Relaxed structures from a DFT study of Ti on Al's site at the coherent twin boundary on (111) in Al (Fm-3m)

They can include metastable forms, forms that only their symmetry keeps from distorting, and reference structures, such as a clean host or a free molecule. Many lattices were held, and may come from another functional. Learned potentials proposed many of the starting structures, and made any amorphous part.

A periodic cell with the fault and a point defect at one site (191 Al and 1 Ti atoms), relaxed in r2SCAN:
192
Lattice="8.4618 -4.8854 0 0 9.7708 0 0 0 36.9409" pbc="T T T"
Al 1.401 -0.809 2.246
Al 0 1.618 2.246
Al 7.06 4.076 2.246
Al 5.615 -3.242 2.272
Al 4.214 -0.799 2.268
Al 7.047 -0.836 2.268
Al 2.847 1.644 2.272
Al 5.662 1.636 2.268
Al 1.415 4.049 2.268
Al 4.248 4.086 2.268
Al 0 6.484 2.272
Al 2.799 6.521 2.268
Al 7.045 -4.067 4.558
Al 2.812 -1.624 4.577
Al 5.631 -1.625 4.578
Al 1.417 0.818 4.558
Al 4.239 0.821 4.578
Al 7.054 0.804 4.578
Al 0 3.247 4.577
Al 2.831 3.26 4.578
Al 5.65 3.262 4.577
Al 1.408 5.689 4.578
Al 4.223 5.707 4.578
Al 0 8.134 4.558
Al 4.228 -2.441 6.875
Al 7.052 -2.445 6.874
Al 0 0 6.863
Al 2.818 0.001 6.874
Al 5.641 0 6.879
Al 1.41 2.44 6.874
Al 4.234 2.445 6.875
Al 7.054 2.444 6.874
Al 0 4.882 6.875
Al 2.821 4.885 6.879
Al 5.643 4.887 6.874
Al 1.408 7.329 6.874
Al 5.641 -3.257 9.198
Al 1.41 -0.814 9.196
Al 4.23 -0.814 9.197
Al 7.051 -0.815 9.197
Al 0 1.628 9.196
Al 2.821 1.628 9.198
Al 5.642 1.629 9.197
Al 1.41 4.07 9.197
Al 4.232 4.072 9.197
Al 7.052 4.071 9.196
Al 0 6.514 9.198
Al 2.82 6.514 9.197
Al 4.23 -2.442 11.517
Al 7.051 -2.441 11.518
Al 0 0 11.524
Al 2.823 0 11.518
Al 5.641 0 11.518
Al 1.411 2.445 11.518
Al 4.232 2.443 11.517
Al 7.05 2.441 11.518
Al 0 4.885 11.517
Al 2.821 4.885 11.518
Al 5.639 4.885 11.518
Al 1.412 7.326 11.518
Al 7.05 -4.07 13.819
Al 2.822 -1.629 13.819
Al 5.641 -1.628 13.818
Al 1.412 0.815 13.819
Al 4.232 0.814 13.818
Al 7.051 0.814 13.818
Al 0 3.258 13.819
Al 2.821 3.257 13.818
Al 5.64 3.256 13.819
Al 1.41 5.699 13.818
Al 4.23 5.7 13.818
Al 0 8.141 13.819
Al 5.64 -3.257 16.124
Al 1.41 -0.814 16.123
Al 4.23 -0.814 16.125
Al 7.051 -0.815 16.125
Al 0 1.628 16.123
Al 2.821 1.629 16.124
Al 5.642 1.629 16.125
Al 1.41 4.071 16.125
Al 4.231 4.071 16.125
Al 7.052 4.071 16.123
Al 0 6.513 16.124
Al 2.82 6.514 16.125
Al 4.231 -2.443 18.427
Al 7.052 -2.443 18.427
Al 0 0 18.427
Al 2.82 0 18.427
Al 5.641 0 18.427
Al 1.41 2.442 18.427
Al 4.231 2.443 18.427
Al 7.052 2.443 18.427
Al 0 4.885 18.427
Al 2.821 4.885 18.427
Al 5.642 4.885 18.427
Al 1.41 7.329 18.427
Al 7.052 -4.071 20.731
Al 2.821 -1.629 20.73
Al 5.642 -1.629 20.729
Al 1.41 0.814 20.731
Al 4.23 0.814 20.729
Al 7.051 0.815 20.729
Al 0 3.258 20.73
Al 2.82 3.257 20.729
Al 5.64 3.257 20.73
Al 1.41 5.7 20.729
Al 4.231 5.699 20.729
Al 0 8.143 20.731
Al 5.64 -3.256 23.035
Al 1.412 -0.815 23.035
Al 4.232 -0.814 23.036
Al 7.051 -0.814 23.036
Al 0 1.63 23.035
Al 2.822 1.629 23.035
Al 5.641 1.628 23.036
Al 1.41 4.072 23.036
Al 4.23 4.071 23.036
Al 7.05 4.07 23.035
Al 0 6.513 23.035
Al 2.821 6.513 23.036
Al 4.232 -2.443 25.337
Al 7.05 -2.441 25.336
Al 0 0 25.33
Al 2.823 0 25.336
Al 5.641 0 25.336
Al 1.412 2.444 25.336
Al 4.23 2.442 25.337
Al 7.051 2.441 25.336
Al 0 4.886 25.337
Al 2.821 4.885 25.336
Al 5.639 4.886 25.336
Al 1.411 7.326 25.336
Al 7.052 -4.071 27.658
Al 2.821 -1.628 27.656
Al 5.642 -1.629 27.656
Al 1.41 0.814 27.658
Al 4.23 0.814 27.656
Al 7.051 0.815 27.656
Al 0 3.257 27.656
Al 2.82 3.256 27.656
Al 5.641 3.257 27.656
Al 1.41 5.701 27.656
Al 4.232 5.699 27.656
Al 0 8.142 27.658
Al 4.234 -2.445 29.979
Al 7.054 -2.444 29.98
Al 0 0 29.991
Al 2.818 -0.001 29.98
Al 5.641 0 29.975
Al 1.408 2.441 29.98
Al 4.228 2.441 29.979
Al 7.052 2.445 29.98
Al 0 4.889 29.979
Al 2.821 4.885 29.975
Al 5.643 4.884 29.98
Al 1.41 7.331 29.98
Al 5.65 -3.262 32.276
Al 1.417 -0.818 32.295
Al 4.239 -0.821 32.276
Al 7.054 -0.804 32.276
Al 0 1.637 32.295
Al 2.812 1.624 32.276
Al 5.631 1.625 32.276
Al 1.408 4.082 32.276
Al 4.223 4.064 32.276
Al 7.045 4.067 32.295
Al 0 6.524 32.276
Al 2.831 6.51 32.276
Al 7.06 -4.076 34.608
Al 2.847 -1.644 34.582
Al 5.662 -1.636 34.586
Al 1.401 0.809 34.608
Al 4.214 0.799 34.586
Al 7.047 0.836 34.586
Al 2.799 3.25 34.586
Al 5.615 3.242 34.582
Al 0 3.287 34.582
Al 1.415 5.722 34.586
Al 4.248 5.685 34.586
Al 0 8.153 34.608
Al 7.059 -2.455 36.897
Al 4.231 -2.443 36.897
Ti 0 0 36.897
Al 2.806 0 36.897
Al 5.641 0 36.897
Al 1.403 2.43 36.897
Al 4.231 2.443 36.897
Al 7.059 2.455 36.897
Al 0 4.885 36.897
Al 2.821 4.885 36.897
Al 5.656 4.885 36.897
Al 1.403 7.341 36.897
